Relaxed point defects in V2O5 (Pnma)

Each is one defect in a periodic cell, named by the atoms that it adds and removes. Nearby atoms may have rearranged, and its site needn't be the most stable one. Unless it was free, the lattice is the bulk crystal's, which may come from another functional.

Cl in place of one O atom (ClO59V24, atomic moments summing to 1 μB), loosely relaxed in r2SCAN+rVV10:
84
Lattice="0 0 9.849 9.8973 0 0 0 10.6659 0" pbc="T T T"
V 3.712 4.433 0.221
V 3.712 7.998 0.221
O 0.646 6.219 0.424
O 4.239 6.219 0.368
V 3.809 0.884 0.549
O 0.629 2.665 0.461
O 4.289 2.664 0.495
O 0.632 9.773 0.459
O 4.285 9.776 0.487
V 0.636 0.883 1.074
O 7.118 2.681 1.124
V 0.689 4.444 1.068
O 7.069 6.221 1.133
V 0.69 7.992 1.066
O 7.117 9.762 1.124
O 2.394 0.898 1.54
O 2.41 4.448 1.463
O 2.411 7.993 1.464
O 4.867 0.886 2.396
O 4.899 4.47 2.442
O 4.899 7.974 2.438
O 9.774 0.889 2.48
O 9.836 4.457 2.482
O 9.835 7.982 2.479
O 7.338 0.886 3.487
O 7.37 4.444 3.468
O 7.369 8.002 3.469
O 2.106 2.668 3.731
O 2.109 9.775 3.734
V 5.631 0.889 3.834
O 2.132 6.22 3.777
V 5.652 4.454 3.852
V 5.65 7.992 3.85
O 5.58 2.66 4.456
O 9.193 2.665 4.541
O 5.595 6.223 4.486
O 9.201 6.221 4.549
O 5.578 9.783 4.456
O 9.196 9.776 4.541
V 8.658 0.887 4.742
V 8.653 4.446 4.732
V 8.653 7.995 4.732
V 1.245 2.669 5.072
V 1.253 6.22 5.106
V 1.246 9.772 5.074
O 0.704 0.887 5.29
O 4.332 0.889 5.334
O 0.704 4.442 5.294
O 0.705 7.999 5.293
O 4.344 4.446 5.361
O 4.34 7.997 5.357
V 4.276 2.672 5.964
V 4.268 6.222 5.985
V 4.275 9.771 5.963
O 7.778 0.887 6.071
O 7.765 4.444 6.057
O 7.766 7.999 6.058
O 2.549 2.684 6.31
O 2.548 9.759 6.313
O 2.546 6.22 6.363
O 0.075 2.654 7.402
O 5.004 2.652 7.388
O 0.066 6.22 7.377
O 5.013 6.223 7.4
O 0.074 9.788 7.399
O 5.006 9.789 7.386
O 7.486 2.664 8.384
O 7.488 6.221 8.4
O 7.487 9.773 8.384
Cl 2.628 0.889 8.561
O 2.834 4.373 8.738
O 2.834 8.06 8.738
V 9.206 2.669 8.805
V 9.214 6.221 8.789
V 9.207 9.773 8.803
O 9.227 0.887 9.437
O 9.26 4.444 9.413
O 9.262 7.997 9.412
O 5.664 0.887 9.521
O 5.651 4.437 9.466
O 5.649 8.004 9.467
V 6.195 6.22 9.648
V 6.218 2.671 9.655
V 6.219 9.771 9.654

Cl in place of one O atom (ClO59V24, charge +1), relaxed in r2SCAN+rVV10:
84
Lattice="0 0 9.849 9.8973 0 0 0 10.6659 0" pbc="T T T"
V 3.878 0.891 0.117
V 3.713 4.455 0.201
V 3.712 7.991 0.199
O 4.304 2.658 0.348
O 4.305 9.785 0.344
O 0.594 2.629 0.419
O 4.247 6.222 0.404
O 0.595 9.814 0.419
O 0.648 6.221 0.466
V 0.423 0.886 0.993
O 7.166 2.645 0.986
O 7.163 9.796 0.984
V 0.691 4.436 1.057
O 7.102 6.224 1.115
V 0.691 8.005 1.056
O 2.411 4.349 1.441
O 2.411 8.095 1.439
Cl 2.474 0.888 1.939
O 5.052 0.888 2.371
O 9.573 0.887 2.39
O 4.894 4.425 2.422
O 4.895 8.019 2.422
O 9.839 4.413 2.463
O 9.841 8.029 2.463
O 7.356 4.411 3.473
O 7.357 8.032 3.473
O 7.378 0.888 3.585
V 5.631 4.439 3.843
O 2.077 6.224 3.771
V 5.632 8.004 3.843
V 5.654 0.888 3.861
O 2.154 2.799 3.891
O 2.156 9.644 3.893
O 5.561 6.222 4.449
O 5.55 2.661 4.465
O 9.18 6.222 4.533
O 5.55 9.782 4.465
O 9.193 2.668 4.614
O 9.194 9.775 4.614
V 8.663 0.889 4.843
V 8.625 4.451 4.753
V 8.625 7.992 4.753
V 1.235 6.222 5.125
V 1.241 2.701 5.196
V 1.241 9.743 5.197
O 0.73 0.889 5.275
O 4.286 0.889 5.337
O 4.315 4.441 5.353
O 0.664 4.462 5.363
O 0.664 7.982 5.365
O 4.314 8.002 5.354
V 4.243 2.668 5.978
V 4.262 6.221 5.973
V 4.242 9.775 5.978
O 7.723 4.485 6.066
O 7.723 7.958 6.065
O 7.809 0.89 6.188
O 2.54 2.654 6.444
O 2.543 6.22 6.361
O 2.539 9.79 6.446
O 0.096 2.672 7.372
O 5.02 2.668 7.379
O 0.08 6.22 7.39
O 5.016 6.221 7.384
O 0.093 9.772 7.369
O 5.021 9.776 7.378
O 7.488 2.763 8.262
O 7.487 9.681 8.26
O 7.502 6.221 8.382
V 9.18 2.695 8.744
O 2.843 4.466 8.717
O 2.841 7.977 8.715
V 9.178 9.749 8.742
V 9.218 6.222 8.792
O 2.729 0.892 8.863
O 5.689 0.889 9.314
O 9.122 0.888 9.337
O 9.275 4.445 9.408
O 5.656 4.457 9.448
O 5.654 7.987 9.445
O 9.276 7.998 9.407
V 6.231 2.7 9.542
V 6.228 9.743 9.541
V 6.22 6.222 9.637

Cl in place of one O atom (ClO59V24, charge -1), relaxed in r2SCAN+rVV10:
84
Lattice="0 0 9.849 9.8973 0 0 0 10.6659 0" pbc="T T T"
V 3.854 0.891 0.095
V 3.708 4.452 0.161
V 3.707 7.997 0.161
O 0.582 2.638 0.426
O 4.284 2.668 0.358
O 0.629 6.221 0.438
O 4.25 6.223 0.396
O 0.585 9.804 0.424
O 4.284 9.778 0.352
V 0.41 0.887 1.018
O 7.143 2.645 1.033
V 0.671 4.431 1.047
V 0.671 8.009 1.046
O 7.147 9.795 1.028
O 7.085 6.219 1.158
O 2.402 4.394 1.393
O 2.402 8.054 1.395
Cl 2.471 0.892 1.922
O 5.048 0.888 2.376
O 9.582 0.887 2.436
O 4.889 4.427 2.433
O 4.889 8.018 2.434
O 9.846 4.425 2.477
O 9.847 8.018 2.476
O 7.354 4.415 3.479
O 7.355 8.03 3.476
O 7.371 0.889 3.587
O 2.083 6.221 3.789
V 5.649 0.888 3.866
O 2.154 2.809 3.884
V 5.628 4.439 3.853
V 5.629 8.003 3.852
O 2.156 9.636 3.882
O 5.56 2.662 4.477
O 5.571 6.221 4.463
O 9.175 6.223 4.53
O 5.561 9.781 4.478
O 9.191 2.673 4.598
O 9.192 9.773 4.597
V 8.628 7.994 4.749
V 8.67 0.89 4.828
V 8.628 4.452 4.752
V 1.225 6.221 5.135
V 1.231 2.701 5.185
V 1.232 9.741 5.183
O 0.734 0.888 5.266
O 4.264 0.889 5.319
O 4.293 4.444 5.346
O 4.293 8.001 5.345
O 0.662 4.462 5.373
O 0.663 7.982 5.372
V 4.233 2.667 5.968
V 4.254 6.223 5.968
V 4.233 9.778 5.968
O 7.718 4.478 6.063
O 7.718 7.966 6.06
O 7.814 0.888 6.174
O 2.529 2.651 6.432
O 2.535 6.222 6.367
O 2.529 9.791 6.431
O 0.076 2.663 7.36
O 5.007 2.66 7.37
O 0.057 6.223 7.371
O 5.014 6.222 7.374
O 0.078 9.782 7.359
O 5.008 9.782 7.37
O 7.471 2.729 8.303
O 7.474 9.707 8.299
O 7.485 6.22 8.417
V 9.176 2.694 8.748
O 2.847 4.459 8.666
O 2.845 7.984 8.667
V 9.178 9.755 8.747
O 2.707 0.888 8.835
V 9.209 6.225 8.787
O 5.681 0.886 9.326
O 9.121 0.89 9.351
O 9.25 4.445 9.4
O 5.664 4.453 9.437
O 5.663 7.985 9.441
O 9.249 8 9.4
V 6.212 2.69 9.583
V 6.214 9.743 9.579
V 6.2 6.216 9.678

Cl in place of one O atom (ClO59V24, charge +1), loosely relaxed in HSE06:
84
Lattice="0 0 9.849 9.8973 0 0 0 10.6659 0" pbc="T T T"
V 3.716 4.443 0.201
V 3.719 7.986 0.203
O 4.267 2.63 0.441
O 0.633 6.221 0.44
O 4.227 6.218 0.352
O 4.265 9.811 0.44
V 3.816 0.884 0.506
O 0.62 2.655 0.47
O 0.627 9.789 0.463
V 0.695 7.995 1.049
V 0.655 0.888 1.054
V 0.692 4.451 1.052
O 7.068 2.683 1.151
O 7.015 6.217 1.16
O 7.066 9.76 1.152
O 2.415 4.434 1.414
O 2.416 8.009 1.415
O 2.422 0.885 1.497
O 4.88 0.887 2.42
O 9.789 0.882 2.421
O 9.841 4.461 2.433
O 9.841 7.991 2.428
O 4.912 4.452 2.473
O 4.915 7.99 2.47
O 7.333 0.884 3.542
O 7.368 4.443 3.53
O 7.367 8.002 3.534
O 2.044 2.664 3.691
O 2.074 6.22 3.736
O 2.052 9.781 3.697
V 5.628 0.887 3.84
V 5.652 4.45 3.866
V 5.651 7.992 3.865
O 5.562 2.654 4.449
O 5.56 9.787 4.448
O 5.57 6.221 4.469
O 9.182 2.661 4.573
O 9.191 6.221 4.583
O 9.185 9.781 4.574
V 8.655 0.887 4.787
V 8.654 4.447 4.777
V 8.656 7.996 4.779
V 1.233 2.669 5.033
V 1.236 9.774 5.037
V 1.245 6.221 5.067
O 0.699 0.888 5.259
O 4.345 0.887 5.321
O 0.701 4.441 5.26
O 0.704 8.001 5.261
O 4.363 4.443 5.354
O 4.359 7.999 5.353
V 4.273 2.669 5.938
V 4.273 9.772 5.938
V 4.268 6.22 5.958
O 7.821 0.886 6.113
O 7.815 4.445 6.102
O 7.819 8 6.106
O 2.547 2.674 6.248
O 2.547 6.216 6.297
O 2.546 9.77 6.254
O 4.987 2.646 7.344
O 4.989 9.797 7.344
O 0.07 2.65 7.449
O 0.056 6.216 7.427
O 4.996 6.221 7.356
O 0.069 9.797 7.443
O 7.494 2.658 8.44
O 7.495 9.784 8.44
O 7.49 6.219 8.462
Cl 2.673 0.889 8.556
O 2.898 4.378 8.715
O 2.901 8.05 8.715
V 9.212 2.668 8.827
V 9.214 6.22 8.814
V 9.214 9.774 8.822
O 9.256 0.887 9.448
O 9.288 4.441 9.42
O 9.292 8.003 9.414
O 5.641 4.431 9.503
O 5.642 8.009 9.506
O 5.657 0.887 9.561
V 6.224 2.674 9.678
V 6.189 6.219 9.677
V 6.226 9.767 9.677

Cl in place of one O atom (ClO59V24, atomic moments summing to 0.9 μB), loosely relaxed in HSE06:
84
Lattice="0 0 9.849 9.8973 0 0 0 10.6659 0" pbc="T T T"
V 3.732 4.433 0.172
V 3.733 7.997 0.17
O 4.256 6.218 0.334
O 0.631 6.222 0.421
O 0.589 2.67 0.48
O 4.301 2.684 0.46
O 0.593 9.774 0.476
O 4.301 9.753 0.454
V 3.821 0.88 0.566
V 0.697 4.449 1.045
V 0.698 7.995 1.042
V 0.668 0.888 1.072
O 7.084 2.69 1.178
O 7.032 6.217 1.164
O 7.087 9.751 1.174
O 2.417 4.459 1.39
O 2.418 7.988 1.388
O 2.351 0.892 1.575
O 4.879 0.882 2.435
O 9.766 0.884 2.432
O 9.857 4.477 2.438
O 9.858 7.972 2.435
O 4.915 4.485 2.487
O 4.917 7.964 2.489
O 7.327 0.884 3.534
O 7.372 4.446 3.521
O 7.372 7.999 3.523
O 2.045 2.681 3.7
O 2.076 6.219 3.748
O 2.051 9.764 3.703
V 5.629 0.887 3.852
V 5.658 4.455 3.874
V 5.658 7.989 3.876
O 5.559 2.658 4.444
O 5.561 9.784 4.45
O 5.595 6.221 4.495
O 9.182 2.664 4.562
O 9.191 6.221 4.576
O 9.185 9.778 4.561
V 8.666 0.887 4.76
V 8.658 4.447 4.765
V 8.66 7.995 4.766
V 1.231 2.671 5.04
V 1.233 9.772 5.041
V 1.241 6.22 5.076
O 0.703 0.888 5.253
O 4.333 0.888 5.32
O 0.697 4.444 5.265
O 4.351 4.447 5.345
O 0.7 7.999 5.264
O 4.351 7.995 5.349
V 4.261 2.67 5.93
V 4.261 9.772 5.933
V 4.264 6.22 5.957
O 7.836 0.885 6.09
O 7.812 4.444 6.087
O 7.817 8 6.09
O 2.538 2.686 6.253
O 2.544 6.218 6.303
O 2.539 9.756 6.257
O 4.987 2.655 7.325
O 4.996 6.217 7.35
O 4.988 9.791 7.328
O 0.045 2.659 7.438
O 0.054 6.217 7.409
O 0.047 9.79 7.435
O 7.495 6.219 8.45
O 7.485 9.769 8.449
O 7.484 2.673 8.453
Cl 2.597 0.888 8.604
O 2.907 4.381 8.686
O 2.908 8.045 8.684
V 9.197 2.665 8.827
V 9.214 6.221 8.802
V 9.2 9.78 8.824
O 9.257 0.888 9.431
O 9.285 4.448 9.411
O 9.289 7.996 9.406
O 5.668 4.44 9.483
O 5.669 7.998 9.484
O 5.705 0.886 9.552
V 6.217 2.663 9.717
V 6.199 6.219 9.682
V 6.219 9.776 9.713

Cr in place of one V atom (CrO60V23, charge +1), loosely relaxed in r2SCAN+rVV10:
84
Lattice="0 0 9.849 9.8973 0 0 0 10.6659 0" pbc="T T T"
V 3.773 0.888 0.158
V 3.703 4.447 0.213
V 3.704 7.993 0.211
O 0.655 2.608 0.422
O 4.249 2.655 0.393
O 4.24 6.221 0.393
O 0.655 9.835 0.421
O 4.25 9.787 0.39
O 0.637 6.223 0.491
Cr 0.719 0.89 1.011
O 7.098 2.664 1.115
V 0.705 4.442 1.074
O 7.078 6.221 1.14
V 0.705 8.007 1.072
O 7.096 9.779 1.117
O 2.333 0.887 1.428
O 2.413 4.396 1.477
O 2.414 8.049 1.474
O 4.873 0.889 2.439
O 9.848 0.889 2.358
O 4.893 4.444 2.438
O 4.894 7.999 2.438
O 9.835 4.401 2.469
O 9.836 8.047 2.469
O 7.364 0.889 3.512
O 7.36 4.443 3.49
O 7.361 8.001 3.491
O 2.101 2.636 3.76
O 2.112 6.224 3.754
O 2.1 9.807 3.761
V 5.629 0.889 3.855
V 5.635 4.445 3.858
V 5.635 7.999 3.857
O 5.569 2.666 4.477
O 5.571 6.222 4.48
O 5.569 9.778 4.476
O 9.178 2.656 4.562
O 9.193 6.223 4.551
O 9.177 9.789 4.563
V 8.616 0.89 4.81
V 8.641 4.445 4.755
V 8.641 8 4.756
V 1.242 2.662 5.104
V 1.248 6.223 5.093
V 1.241 9.783 5.105
O 0.675 0.889 5.31
O 0.697 4.441 5.286
O 0.696 8.004 5.289
O 4.325 0.889 5.36
O 4.319 4.444 5.362
O 4.319 7.999 5.361
V 4.259 2.669 5.983
V 4.26 6.222 5.986
V 4.259 9.775 5.983
O 7.73 0.891 6.133
O 7.768 4.449 6.088
O 7.767 7.995 6.089
O 2.534 2.662 6.355
O 2.533 6.221 6.353
O 2.534 9.783 6.356
O 0.067 2.664 7.369
O 4.999 2.671 7.403
O 0.076 6.22 7.404
O 5.003 6.222 7.404
O 0.065 9.781 7.367
O 5 9.772 7.402
O 7.492 2.65 8.383
O 7.507 6.219 8.415
O 7.492 9.797 8.384
O 2.848 0.891 8.713
O 2.809 4.444 8.743
O 2.812 7.996 8.74
V 9.208 2.673 8.773
V 9.222 6.221 8.81
V 9.208 9.769 8.771
O 5.649 0.889 9.447
O 9.303 0.889 9.426
O 9.306 4.427 9.417
O 9.305 8.016 9.415
O 5.646 4.443 9.474
O 5.648 8 9.473
V 6.207 2.679 9.643
V 6.207 9.764 9.644
V 6.202 6.221 9.659

Cr in place of one V atom (CrO60V23, charge -1, atomic moments summing to 1.9 μB), loosely relaxed in r2SCAN+rVV10:
84
Lattice="0 0 9.849 9.8973 0 0 0 10.6659 0" pbc="T T T"
Cr 3.751 0.888 0.059
V 3.695 4.434 0.184
V 3.694 8.009 0.185
O 0.65 2.679 0.425
O 4.225 2.655 0.383
O 0.637 6.221 0.427
O 4.234 6.221 0.37
O 0.652 9.763 0.426
O 4.223 9.787 0.384
V 0.726 0.887 1.052
V 0.688 4.444 1.054
V 0.688 7.997 1.056
O 7.053 2.673 1.175
O 7.061 6.221 1.165
O 7.053 9.769 1.173
O 2.447 0.89 1.311
O 2.411 4.458 1.442
O 2.411 7.984 1.445
O 0.021 0.887 2.491
O 4.893 0.886 2.464
O 4.892 4.446 2.456
O 9.839 4.446 2.47
O 4.892 7.997 2.457
O 9.838 7.997 2.47
O 7.374 0.887 3.474
O 7.365 4.448 3.489
O 7.365 7.994 3.489
O 2.139 2.663 3.772
O 2.139 6.22 3.781
O 2.14 9.778 3.772
V 5.648 0.887 3.87
V 5.641 4.444 3.87
V 5.641 7.996 3.871
O 5.595 2.667 4.493
O 9.2 2.667 4.538
O 5.591 6.22 4.497
O 9.196 6.221 4.548
O 5.596 9.773 4.495
O 9.2 9.777 4.539
V 8.656 0.889 4.735
V 8.653 4.444 4.746
V 8.653 8.001 4.746
V 1.248 2.663 5.097
V 1.246 6.219 5.105
V 1.249 9.776 5.096
O 0.703 0.887 5.307
O 0.703 4.44 5.305
O 0.703 7.999 5.304
O 4.312 0.888 5.355
O 4.306 4.444 5.354
O 4.307 7.999 5.355
V 4.259 2.667 5.977
V 4.255 6.222 5.984
V 4.26 9.777 5.978
O 7.766 0.888 6.06
O 7.771 4.436 6.076
O 7.771 8.006 6.076
O 2.534 2.662 6.358
O 2.531 6.22 6.366
O 2.534 9.779 6.358
O 0.047 2.659 7.387
O 5.004 2.667 7.394
O 0.043 6.222 7.376
O 4.999 6.221 7.4
O 0.048 9.783 7.39
O 5.005 9.776 7.396
O 7.474 2.636 8.441
O 7.472 6.221 8.428
O 7.473 9.802 8.439
O 2.946 0.888 8.584
O 2.809 4.43 8.705
O 2.807 8.012 8.707
V 9.207 2.665 8.808
V 9.201 6.221 8.796
V 9.206 9.777 8.809
O 9.266 0.887 9.448
O 9.237 4.442 9.426
O 9.237 8 9.427
O 5.608 0.887 9.483
O 5.642 4.44 9.468
O 5.64 8.001 9.469
V 6.184 2.682 9.685
V 6.186 6.22 9.679
V 6.184 9.759 9.682

Cr in place of one V atom (CrO120V47, atomic moments summing to 0.9 μB), loosely relaxed in r2SCAN+rVV10:
168
Lattice="-9.8973 0 9.849 9.8973 0 9.849 0 10.6659 9.849" pbc="T T T"
O 0.001 0.889 2.471
O -2.533 0.889 3.471
O -0.698 2.666 4.548
V -1.246 0.888 4.729
V 1.252 2.666 5.108
O 0.7 0.889 5.299
O 0.7 4.444 5.294
O 4.316 0.888 5.37
O -2.128 0.888 6.058
O 2.534 2.667 6.37
O -4.889 2.667 7.393
O 0.05 2.665 7.379
O 0.053 6.218 7.375
O -2.426 2.659 8.415
O -2.421 6.216 8.407
O -6.941 0.887 8.588
O 2.813 0.889 8.708
O 2.81 4.444 8.707
V -0.697 2.665 8.791
V -0.696 6.22 8.788
O -0.642 0.889 9.413
O -0.64 4.442 9.41
O -0.64 7.995 9.406
O -4.28 0.888 9.488
O 5.644 0.888 9.48
O -4.262 4.446 9.483
V -3.713 2.687 9.67
V 6.198 2.665 9.664
V -3.707 6.226 9.666
Cr -6.144 0.889 9.915
V 3.694 0.889 10.037
V 3.691 4.444 10.037
O -5.663 2.657 10.228
O 4.245 2.666 10.223
O 4.237 6.223 10.223
O 0.623 2.666 10.288
O 0.623 6.22 10.286
O 0.643 9.765 10.269
V -9.168 0.889 10.89
V 0.684 0.889 10.909
V 0.682 4.444 10.908
V 0.683 8.001 10.904
O -2.835 2.675 11
O 7.078 2.666 10.993
O -2.826 6.221 10.995
O -7.447 0.89 11.167
O 2.405 0.889 11.295
O 2.404 4.442 11.296
O 2.403 7.993 11.309
O -5.009 0.889 12.309
O -0.065 0.889 12.321
O 4.888 0.889 12.302
O -5.015 4.444 12.305
O -0.067 4.443 12.32
O 4.885 4.445 12.302
O -0.069 8.002 12.316
O 4.883 7.999 12.305
O -2.539 0.888 13.331
O -2.542 4.444 13.33
O 7.357 4.445 13.326
O -2.54 7.998 13.326
O -7.764 2.662 13.629
O 2.127 2.667 13.629
O -7.767 6.223 13.632
O 2.13 6.22 13.632
O 2.133 9.782 13.629
V -4.263 0.889 13.718
V 5.643 0.889 13.711
V -4.265 4.443 13.717
V 5.636 4.446 13.713
V -4.261 7.997 13.713
V 5.633 8 13.717
O -4.32 2.668 14.34
O 5.58 2.667 14.332
O -4.321 6.221 14.337
O 5.576 6.222 14.337
O -4.317 9.777 14.332
O -0.702 2.666 14.403
O -0.702 6.222 14.401
O -0.698 9.777 14.397
V -1.254 0.888 14.589
V -1.254 4.444 14.587
V 8.647 4.443 14.582
V -1.25 8 14.582
V 1.247 2.668 14.959
V -8.649 6.222 14.96
V 1.248 6.222 14.96
V 1.252 9.779 14.957
O 0.699 0.889 15.146
O 0.697 4.444 15.145
O 0.7 8 15.142
O 4.32 0.889 15.211
O -5.582 4.445 15.217
O 4.317 4.444 15.212
O -5.58 8 15.212
O 4.315 7.998 15.217
V -5.639 2.666 15.837
V 4.261 2.667 15.828
V -5.641 6.222 15.835
V 4.256 6.221 15.835
V -5.636 9.776 15.828
V 4.258 9.777 15.837
O -2.133 0.888 15.919
O -2.134 4.444 15.917
O 7.766 4.44 15.912
O -2.131 8.003 15.912
O 7.764 7.999 15.917
O 2.539 2.668 16.216
O -7.363 6.225 16.22
O 2.534 6.219 16.221
O 2.534 9.777 16.219
O -4.891 2.667 17.249
O 0.062 2.667 17.226
O -4.894 6.224 17.248
O 0.053 6.225 17.224
O 5.003 6.219 17.248
O -4.889 9.776 17.242
O 0.05 9.778 17.228
O 5.006 9.776 17.25
O -2.411 2.664 18.257
O -2.421 6.227 18.256
O -2.426 9.785 18.264
O 7.486 9.779 18.258
V -0.686 2.668 18.641
O 2.797 4.434 18.572
V -0.697 6.223 18.637
O -7.101 8.012 18.572
O 2.81 8.001 18.557
V -0.697 9.778 18.641
V 9.212 9.776 18.641
O -0.614 0.889 19.259
O -4.256 4.443 19.329
O -0.641 4.449 19.255
O -4.262 7.996 19.332
O -0.64 8.002 19.259
O 5.642 8 19.329
V -3.708 6.217 19.515
V -3.713 9.756 19.52
V 6.198 9.778 19.514
V 3.683 4.437 19.899
V -6.214 8.007 19.898
V 3.691 8 19.887
O 0.642 2.679 20.118
O 0.623 6.224 20.135
O 4.238 6.221 20.072
O -5.662 9.786 20.078
O 0.623 9.778 20.137
O 4.245 9.778 20.072
V 0.683 4.443 20.753
O -2.827 6.221 20.844
V 0.682 8 20.757
O -2.834 9.767 20.849
O 7.078 9.777 20.843
O 2.404 8.002 21.145
O 2.403 4.451 21.158
O -0.069 4.442 22.165
O -0.067 8.001 22.169
O 4.884 7.998 22.151
O -2.542 7.998 23.179
O 2.127 9.777 23.478
O -4.32 9.775 24.189
O -0.702 6.221 24.25
O -0.702 9.776 24.251
V -1.254 7.998 24.436
V 1.247 9.777 24.808
O 0.697 7.999 24.993
O 2.539 9.776 26.064
O 0.062 9.776 27.075

Cr in place of one V atom (CrO60V23, charge +1), loosely relaxed in HSE06:
84
Lattice="0 0 9.849 9.8973 0 0 0 10.6659 0" pbc="T T T"
Cr 3.739 0.884 0.147
V 3.696 4.44 0.171
V 3.698 7.994 0.171
O 4.242 2.594 0.344
O 4.2 6.219 0.344
O 4.242 9.846 0.346
O 0.656 2.647 0.421
O 0.634 6.221 0.447
O 0.659 9.796 0.417
V 0.666 0.888 0.999
V 0.698 4.446 1.039
V 0.7 7.998 1.036
O 7.053 2.669 1.15
O 7.055 9.775 1.148
O 6.99 6.219 1.174
O 2.504 0.888 1.282
O 2.42 4.402 1.406
O 2.422 8.04 1.406
O 9.881 0.885 2.406
O 9.842 4.429 2.414
O 9.843 8.017 2.411
O 4.924 0.883 2.495
O 4.909 4.423 2.476
O 4.91 8.021 2.48
O 7.377 0.885 3.551
O 7.36 4.448 3.553
O 7.361 7.997 3.554
O 2.059 2.65 3.717
O 2.069 6.218 3.719
O 2.062 9.797 3.717
V 5.654 0.887 3.891
V 5.636 4.441 3.877
V 5.638 8.001 3.88
O 5.566 2.666 4.487
O 5.544 6.221 4.469
O 5.568 9.775 4.492
O 9.186 2.665 4.588
O 9.195 6.221 4.578
O 9.19 9.778 4.587
V 8.648 0.887 4.806
V 8.652 4.445 4.791
V 8.654 7.998 4.791
V 1.237 2.665 5.055
V 1.242 6.221 5.053
V 1.239 9.779 5.055
O 0.697 0.889 5.273
O 0.706 4.442 5.264
O 0.709 8.001 5.262
O 4.342 0.888 5.363
O 4.336 4.442 5.362
O 4.338 8 5.367
V 4.259 2.666 5.961
V 4.255 6.22 5.963
V 4.26 9.776 5.965
O 7.809 0.885 6.131
O 7.827 4.451 6.125
O 7.83 7.994 6.126
O 2.534 2.655 6.291
O 2.532 6.218 6.294
O 2.535 9.79 6.292
O 0.052 2.655 7.438
O 4.978 2.66 7.365
O 0.039 6.218 7.442
O 4.983 6.217 7.362
O 0.055 9.791 7.436
O 4.979 9.786 7.37
O 7.479 2.651 8.443
O 7.48 9.792 8.441
O 7.472 6.22 8.481
O 2.988 0.883 8.668
O 2.853 4.416 8.699
O 2.856 8.02 8.698
V 9.199 2.673 8.816
V 9.198 6.221 8.826
V 9.201 9.771 8.813
O 9.243 0.888 9.444
O 9.276 4.437 9.426
O 9.279 8.006 9.423
O 5.623 0.887 9.525
O 5.623 4.427 9.521
O 5.624 8.013 9.523
V 6.206 2.674 9.679
V 6.167 6.22 9.69
V 6.207 9.768 9.677

Cr in place of one V atom (CrO60V23, atomic moments summing to 0.9 μB), loosely relaxed in HSE06:
84
Lattice="0 0 9.849 9.8973 0 0 0 10.6659 0" pbc="T T T"
Cr 3.767 0.886 0.02
V 3.688 4.434 0.164
V 3.69 8.007 0.165
O 4.228 6.22 0.347
O 0.623 2.679 0.425
O 4.226 2.657 0.353
O 0.612 6.221 0.423
O 0.626 9.763 0.42
O 4.229 9.783 0.356
V 0.748 0.887 1.026
V 0.686 4.444 1.035
V 0.687 7.998 1.032
O 7.006 2.677 1.196
O 7.004 6.218 1.192
O 7.01 9.767 1.194
O 2.454 0.886 1.26
O 2.404 4.456 1.401
O 2.405 7.988 1.401
O 0.055 0.884 2.445
O 9.842 4.445 2.423
O 9.842 8 2.42
O 4.913 0.884 2.507
O 4.906 4.449 2.499
O 4.907 7.996 2.502
O 7.381 0.885 3.526
O 7.367 4.45 3.544
O 7.367 7.994 3.546
O 2.08 2.662 3.739
O 2.085 6.218 3.747
O 2.083 9.784 3.74
V 5.658 0.887 3.889
V 5.646 4.445 3.889
V 5.647 7.997 3.892
O 5.576 2.668 4.489
O 5.57 6.221 4.497
O 5.578 9.774 4.494
O 9.199 2.667 4.574
O 9.201 6.221 4.576
O 9.202 9.775 4.573
V 8.665 0.887 4.767
V 8.662 4.443 4.776
V 8.664 7.999 4.776
V 1.244 2.665 5.067
V 1.244 6.22 5.072
V 1.246 9.778 5.067
O 0.709 0.888 5.278
O 0.71 4.442 5.271
O 0.712 8 5.269
O 4.339 0.888 5.359
O 4.329 4.444 5.358
O 4.331 7.998 5.363
V 4.258 2.667 5.955
V 4.251 6.22 5.964
V 4.259 9.776 5.958
O 7.819 0.885 6.09
O 7.83 4.445 6.107
O 7.833 7.999 6.108
O 2.537 2.663 6.304
O 2.531 6.218 6.313
O 2.538 9.781 6.305
O 4.992 2.67 7.348
O 0.034 2.658 7.438
O 0.026 6.217 7.423
O 4.984 6.216 7.357
O 0.035 9.788 7.435
O 4.993 9.776 7.351
O 3.007 0.883 8.549
O 7.466 2.642 8.486
O 7.461 6.218 8.476
O 7.466 9.803 8.484
O 2.844 4.433 8.689
O 2.848 8.01 8.688
V 9.194 2.663 8.829
V 9.187 6.22 8.815
V 9.195 9.78 8.826
O 9.281 0.888 9.446
O 9.252 4.444 9.42
O 9.254 7.998 9.415
O 5.621 0.888 9.514
O 5.637 4.443 9.509
O 5.64 7.998 9.51
V 6.174 2.685 9.714
V 6.173 6.22 9.71
V 6.176 9.757 9.714
